Sr2PtAl2Ga (P-6m2)

This crystal was built from Sr2PdGa3 (P-6m2; itself a constructed crystal) by replacing 66.7% of the Ga by Al in an ordered pattern, then replacing Pd by Pt.

Our DFT code relaxed the cell in r2SCAN, with our DFT code's soft PAW datasets, plane waves to 500 eV, Gaussian smearing of 0.1 eV. A copy was also relaxed with PBEsol (our DFT code), the machine-learned potential MACE-MPA-0 and OFR2 (VASP).

Computing times, on virtual CPUs of a shared AMD EPYC server
Method | k-points | One run
r2SCAN (our DFT code) | 9×9×4 | 40 s on 1 CPU
r2SCAN (VASP) | 9×9×4 | not given
PBEsol (our DFT code) | 9×9×4 | 32 s on 1 CPU
rSCAN (GPAW) | 9×9×4 | not given
OFR2 (VASP) | 9×9×4 | not given
HSE06 (our DFT code) | 7×7×3 | 56 s on 2 CPUs
MACE-MPA-0 | n/a | under 1 s on 1 CPU
One run is the wall time to compute the 6-atom cell from scratch, at fixed geometry with those k-points, plus any analysis of its bands, orbitals and charges, which differs between methods.

OFR2 is an orbital-free form of r2SCAN, made for metals, which takes the density's Laplacian in place of the kinetic energy density. The density of states is a broadened average over interpolated bands, and can be 20% or more from the value at the Fermi level itself.

The crystal is hexagonal (P-6m2). Its primitive cell in POSCAR format:
Sr2PtAl2Ga
1.0
4.3044 0 0
-2.1522 3.7277 0
0 0 9.6543
Al Ga Sr Pt
2 1 2 1
Direct
0.3333 0.6667 0.5
0.6667 0.3333 0
0.6667 0.3333 0.5
0 0 0.2447
0 0 0.7553
0.3333 0.6667 0

At 0 K, PBEsol finds no imaginary vibration at the zone centre.

Property | r2SCAN | PBEsol | MACE-MPA-0 | OFR2
Formation energy (eV/atom) | −0.659 | −0.555 | −0.593 | −0.624
Volume per atom (Å³) | 25.82 | 24.97 | 26.16 | 25.14
Bulk modulus (GPa) | n/a | 48 | 49 | n/a
Density of states at E_F (states/eV per atom) | 0.63 | 0.69 | n/a | 0.67

It has no band gap in r2SCAN. It has none in HSE06 either. Local-orbital BLYP in the program SIESTA disagrees on the formation energy, giving −0.830 eV/atom.